Relaxed surfaces of PtPdAg2 (R-3m)

Miller indices refer to the conventional cell with roughly a = 2.8 Å, c = 27.9 Å. A slab's termination, or an adsorbate's site, needn't be the most stable one. Unless it was free, the lattice is the bulk crystal's, which may come from another functional.

A (10-14) slab (8 Ag, 4 Pd and 4 Pt atoms), relaxed in r2SCAN:
16
Lattice="2.804 0 0 0 9.9218 0 0 0 21.3037" pbc="T T F"
Ag 0 0.133 7.029
Ag 0 5.113 7.111
Pd 1.402 2.642 7.246
Pt 1.402 7.609 7.378
Ag 1.402 0.914 9.407
Pd 0 3.387 9.5
Ag 1.402 5.805 9.535
Pt 0 8.345 9.566
Pt 1.402 9.121 11.737
Ag 0 1.739 11.768
Pd 1.402 4.157 11.803
Ag 0 6.631 11.897
Pt 0 9.857 13.926
Pd 0 4.902 14.058
Ag 1.402 2.432 14.193
Ag 1.402 7.411 14.274

A (10-14) slab with H2O added as an adsorbate (24 Ag, 2 H, 1 O, 12 Pd and 12 Pt atoms), relaxed in r2SCAN with the first 24 atoms held:
51
Lattice="8.412 0 0 0 9.9218 0 0 0 21.3037" pbc="T T F"
Ag 0 0.133 5.779
Ag 2.804 0.133 5.779
Ag 5.608 0.133 5.779
Ag 0 5.113 5.861
Ag 2.804 5.113 5.861
Ag 5.608 5.113 5.861
Pd 1.402 2.642 5.996
Pd 4.206 2.642 5.996
Pd 7.01 2.642 5.996
Pt 1.402 7.609 6.128
Pt 4.206 7.609 6.128
Pt 7.01 7.609 6.128
Ag 1.402 0.914 8.157
Ag 4.206 0.914 8.157
Ag 7.01 0.914 8.157
Pd 0 3.387 8.25
Pd 2.804 3.387 8.25
Pd 5.608 3.387 8.25
Ag 1.402 5.805 8.285
Ag 4.206 5.805 8.285
Ag 7.01 5.805 8.285
Pt 0 8.345 8.316
Pt 2.804 8.345 8.316
Pt 5.608 8.345 8.316
Ag 2.805 1.725 10.516
Ag 5.609 1.728 10.516
Ag 8.411 1.727 10.513
Pd 7.008 4.144 10.547
Pt 1.403 9.11 10.486
Pt 4.206 9.11 10.487
Pt 7.01 9.11 10.486
Pd 1.411 4.148 10.552
Pd 4.196 4.151 10.557
Ag 0 6.619 10.634
Ag 2.805 6.609 10.647
Ag 5.61 6.619 10.635
Pt 2.806 9.836 12.687
Pt 5.613 9.841 12.686
Pt 8.41 9.842 12.686
Pd 2.811 4.871 12.846
Pd 5.621 4.886 12.795
Pd 8.407 4.887 12.793
Ag 1.397 2.408 12.922
Ag 4.214 2.408 12.929
Ag 7.013 2.422 12.938
Ag 1.396 7.405 12.996
Ag 4.215 7.403 12.997
Ag 7.013 7.392 13.02
O 2.635 4.896 15.245
H 1.673 4.983 15.276
H 2.972 5.765 15.494

A (10-14) slab with H2O added as an adsorbate (24 Ag, 2 H, 1 O, 12 Pd and 12 Pt atoms), relaxed in r2SCAN with the first 24 atoms held:
51
Lattice="8.412 0 0 0 9.9218 0 0 0 21.3037" pbc="T T F"
Ag 0 0.133 5.779
Ag 2.804 0.133 5.779
Ag 5.608 0.133 5.779
Ag 0 5.113 5.861
Ag 2.804 5.113 5.861
Ag 5.608 5.113 5.861
Pd 1.402 2.642 5.996
Pd 4.206 2.642 5.996
Pd 7.01 2.642 5.996
Pt 1.402 7.609 6.128
Pt 4.206 7.609 6.128
Pt 7.01 7.609 6.128
Ag 1.402 0.914 8.157
Ag 4.206 0.914 8.157
Ag 7.01 0.914 8.157
Pd 0 3.387 8.25
Pd 2.804 3.387 8.25
Pd 5.608 3.387 8.25
Ag 1.402 5.805 8.285
Ag 4.206 5.805 8.285
Ag 7.01 5.805 8.285
Pt 0 8.345 8.316
Pt 2.804 8.345 8.316
Pt 5.608 8.345 8.316
Ag 0.006 1.726 10.53
Ag 2.798 1.726 10.53
Ag 5.608 1.723 10.512
Pd 4.205 4.143 10.543
Pd 7.011 4.143 10.543
Pt 1.402 9.109 10.484
Pt 4.21 9.11 10.484
Pt 7.006 9.11 10.484
Pd 1.402 4.141 10.551
Ag 0 6.62 10.64
Ag 2.804 6.62 10.64
Ag 5.608 6.618 10.643
Pt 2.809 9.821 12.683
Pt 5.608 9.834 12.689
Pt 8.407 9.821 12.683
Pd 2.81 4.887 12.793
Pd 5.608 4.878 12.796
Pd 8.406 4.887 12.793
Ag 4.21 2.416 12.924
Ag 7.006 2.416 12.924
Ag 1.402 2.429 12.978
Ag 1.402 7.385 13.02
Ag 4.208 7.385 13.023
Ag 7.008 7.385 13.023
H 0.643 1.099 15.388
H 2.161 1.099 15.388
O 1.402 1.691 15.473

A (10-14) slab with NH3 added as an adsorbate (24 Ag, 3 H, 1 N, 12 Pd and 12 Pt atoms), relaxed in r2SCAN with the first 24 atoms held:
52
Lattice="8.412 0 0 0 9.9218 0 0 0 21.3037" pbc="T T F"
Ag 0 0.133 5.779
Ag 2.804 0.133 5.779
Ag 5.608 0.133 5.779
Ag 0 5.113 5.861
Ag 2.804 5.113 5.861
Ag 5.608 5.113 5.861
Pd 1.402 2.642 5.996
Pd 4.206 2.642 5.996
Pd 7.01 2.642 5.996
Pt 1.402 7.609 6.128
Pt 4.206 7.609 6.128
Pt 7.01 7.609 6.128
Ag 1.402 0.914 8.157
Ag 4.206 0.914 8.157
Ag 7.01 0.914 8.157
Pd 0 3.387 8.25
Pd 2.804 3.387 8.25
Pd 5.608 3.387 8.25
Ag 1.402 5.805 8.285
Ag 4.206 5.805 8.285
Ag 7.01 5.805 8.285
Pt 0 8.345 8.316
Pt 2.804 8.345 8.316
Pt 5.608 8.345 8.316
Ag 0 1.709 10.526
Ag 2.806 1.718 10.509
Ag 5.605 1.718 10.509
Pd 1.402 4.141 10.539
Pd 4.206 4.138 10.543
Pd 7.009 4.141 10.538
Pt 1.377 9.122 10.514
Pt 4.206 9.107 10.497
Pt 7.034 9.122 10.515
Ag 0 6.615 10.628
Ag 2.806 6.622 10.628
Ag 5.605 6.622 10.628
Pt 2.82 9.828 12.684
Pt 5.592 9.829 12.686
Pd 2.809 4.878 12.791
Pd 5.601 4.878 12.791
Pd 8.411 4.872 12.792
Pt 0 9.801 12.793
Ag 1.417 2.437 12.894
Ag 4.205 2.411 12.946
Ag 6.992 2.438 12.894
Ag 1.413 7.346 12.992
Ag 6.997 7.347 12.992
Ag 4.205 7.376 13.024
N 0.022 0.089 14.951
H 0.018 1.062 15.235
H 0.856 9.568 15.319
H 7.611 9.558 15.333

A (10-14) slab with NH3 added as an adsorbate (24 Ag, 3 H, 1 N, 12 Pd and 12 Pt atoms), relaxed in r2SCAN with the first 24 atoms held:
52
Lattice="8.412 0 0 0 9.9218 0 0 0 21.3037" pbc="T T F"
Ag 0 0.133 5.779
Ag 2.804 0.133 5.779
Ag 5.608 0.133 5.779
Ag 0 5.113 5.861
Ag 2.804 5.113 5.861
Ag 5.608 5.113 5.861
Pd 1.402 2.642 5.996
Pd 4.206 2.642 5.996
Pd 7.01 2.642 5.996
Pt 1.402 7.609 6.128
Pt 4.206 7.609 6.128
Pt 7.01 7.609 6.128
Ag 1.402 0.914 8.157
Ag 4.206 0.914 8.157
Ag 7.01 0.914 8.157
Pd 0 3.387 8.25
Pd 2.804 3.387 8.25
Pd 5.608 3.387 8.25
Ag 1.402 5.805 8.285
Ag 4.206 5.805 8.285
Ag 7.01 5.805 8.285
Pt 0 8.345 8.316
Pt 2.804 8.345 8.316
Pt 5.608 8.345 8.316
Ag 0 1.725 10.51
Ag 2.806 1.73 10.511
Ag 5.606 1.73 10.511
Pt 1.402 9.111 10.488
Pt 4.206 9.11 10.487
Pt 7.011 9.111 10.488
Pd 4.206 4.147 10.552
Pd 1.386 4.155 10.565
Pd 7.026 4.155 10.564
Ag 2.805 6.62 10.632
Ag 5.608 6.621 10.632
Ag 0 6.606 10.65
Pt 0 9.843 12.689
Pt 2.81 9.848 12.687
Pt 5.603 9.848 12.687
Pd 2.813 4.887 12.795
Pd 5.599 4.887 12.794
Ag 1.411 2.402 12.915
Ag 4.207 2.423 12.943
Ag 7.003 2.403 12.917
Pd 0.001 4.876 12.9
Ag 1.414 7.416 12.987
Ag 4.207 7.395 13.018
Ag 6.999 7.415 12.989
N 8.396 4.933 15.096
H 7.503 4.593 15.432
H 0.719 4.334 15.454
H 0.13 5.868 15.455

A (0001) slab (2 Ag, 1 Pd and 1 Pt atoms), relaxed in r2SCAN with the first 2 atoms held:
4
Lattice="2.804 0 0 -1.402 2.4283 0 0 0 21.4071" pbc="T T F"
Ag 0 0 5.968
Pd 0 1.619 8.268
Ag 1.402 0.809 10.589
Pt 0 0 12.933

A (0001) slab with H2O added as an adsorbate (14 Ag, 2 H, 1 O, 7 Pd and 7 Pt atoms), relaxed in r2SCAN with the first 14 atoms held:
31
Lattice="-1.402 7.285 0 -7.01 2.4283 0 0 0 21.4071" pbc="T T F"
Ag 0 0 5.968
Ag -4.206 2.428 5.968
Ag -1.402 2.428 5.968
Ag -5.608 4.857 5.968
Ag -2.804 4.857 5.968
Ag -7.01 7.285 5.968
Ag -4.206 7.285 5.968
Pd -2.804 1.619 8.268
Pd -7.01 4.047 8.268
Pd -4.206 4.047 8.268
Pd -1.402 4.047 8.268
Pd -5.608 6.476 8.268
Pd -2.804 6.476 8.268
Pd -7.01 8.904 8.268
Ag -1.401 0.811 10.594
Ag -5.603 3.233 10.608
Ag -2.81 3.235 10.607
Ag -7.01 5.667 10.588
Ag -4.209 5.666 10.593
Ag -1.404 5.665 10.595
Ag -5.609 8.101 10.607
Pt -4.216 2.431 12.942
Pt -1.386 2.43 12.938
Pt -5.62 4.873 12.938
Pt -2.808 4.873 12.941
Pt -7.022 7.274 12.939
Pt -4.196 7.276 12.94
Pt -1.419 7.281 12.939
H -3.829 1.369 15.496
O -4.001 2.319 15.483
H -3.124 2.724 15.499

A (0001) slab with H2O added as an adsorbate (14 Ag, 2 H, 1 O, 7 Pd and 7 Pt atoms), relaxed in r2SCAN with the first 14 atoms held:
31
Lattice="-1.402 7.285 0 -7.01 2.4283 0 0 0 21.4071" pbc="T T F"
Pt 0 0 5.977
Pt -4.206 2.428 5.977
Pt -1.402 2.428 5.977
Pt -5.608 4.857 5.977
Pt -2.804 4.857 5.977
Pt -7.01 7.285 5.977
Pt -4.206 7.285 5.977
Ag -1.402 0.809 8.321
Ag -5.608 3.238 8.321
Ag -2.804 3.238 8.321
Ag -7.01 5.666 8.321
Ag -4.206 5.666 8.321
Ag -1.402 5.666 8.321
Ag -5.608 8.094 8.321
Pd -7.011 4.046 10.647
Pd -4.205 4.049 10.646
Pd -1.403 4.047 10.641
Pd -7.01 8.904 10.644
Pd -2.803 1.612 10.659
Pd -5.602 6.477 10.659
Pd -2.808 6.478 10.665
Ag -4.209 2.432 12.948
Ag -1.395 2.433 12.95
Ag -7.017 7.287 12.945
Ag -7.003 2.428 12.959
Ag -2.802 4.846 12.958
Ag -5.61 4.852 12.954
Ag -4.202 7.282 13.004
O -4.425 7.471 15.624
H -3.022 1.15 15.666
H -5.358 7.232 15.681

A (0001) slab with NH3 added as an adsorbate (14 Ag, 3 H, 1 N, 7 Pd and 7 Pt atoms), relaxed in r2SCAN with the first 14 atoms held:
32
Lattice="-1.402 7.285 0 -7.01 2.4283 0 0 0 21.4071" pbc="T T F"
Ag 0 0 5.968
Ag -4.206 2.428 5.968
Ag -1.402 2.428 5.968
Ag -5.608 4.857 5.968
Ag -2.804 4.857 5.968
Ag -7.01 7.285 5.968
Ag -4.206 7.285 5.968
Pd -2.804 1.619 8.268
Pd -7.01 4.047 8.268
Pd -4.206 4.047 8.268
Pd -1.402 4.047 8.268
Pd -5.608 6.476 8.268
Pd -2.804 6.476 8.268
Pd -7.01 8.904 8.268
Ag -1.412 0.805 10.61
Ag -5.608 3.238 10.579
Ag -2.806 3.236 10.588
Ag -7.007 5.665 10.588
Ag -4.205 5.677 10.61
Ag -1.403 5.669 10.588
Ag -5.599 8.088 10.61
Pt -6.974 2.431 12.934
Pt -4.227 2.458 12.934
Pt -1.398 2.462 12.936
Pt -5.624 4.824 12.934
Pt -2.777 4.836 12.936
Pt -7.041 7.272 12.936
Pt -4.206 7.285 12.966
N -4.206 7.285 15.102
H -4.25 6.325 15.424
H -3.353 7.727 15.424
H -5.016 7.803 15.424

A (0001) slab with NH3 added as an adsorbate (14 Ag, 3 H, 1 N, 7 Pd and 7 Pt atoms), relaxed in r2SCAN with the first 14 atoms held:
32
Lattice="-1.402 7.285 0 -7.01 2.4283 0 0 0 21.4071" pbc="T T F"
Pt 0 0 5.977
Pt -4.206 2.428 5.977
Pt -1.402 2.428 5.977
Pt -5.608 4.857 5.977
Pt -2.804 4.857 5.977
Pt -7.01 7.285 5.977
Pt -4.206 7.285 5.977
Ag -1.402 0.809 8.321
Ag -5.608 3.238 8.321
Ag -2.804 3.238 8.321
Ag -7.01 5.666 8.321
Ag -4.206 5.666 8.321
Ag -1.402 5.666 8.321
Ag -5.608 8.094 8.321
Pd -7.009 4.046 10.641
Pd -1.404 4.047 10.641
Pd -5.607 6.477 10.641
Pd -2.804 6.476 10.637
Pd -2.813 1.624 10.669
Pd -4.206 4.037 10.669
Pd -7.001 8.909 10.669
Ag -0.015 0.007 12.948
Ag -1.391 2.43 12.948
Ag -5.615 4.866 12.948
Ag -2.791 4.866 12.948
Ag -7.015 7.275 12.948
Ag -4.204 7.269 12.948
Ag -4.206 2.428 13.033
N -4.206 2.428 15.453
H -4.867 1.746 15.806
H -3.284 2.197 15.806
H -4.467 3.342 15.806
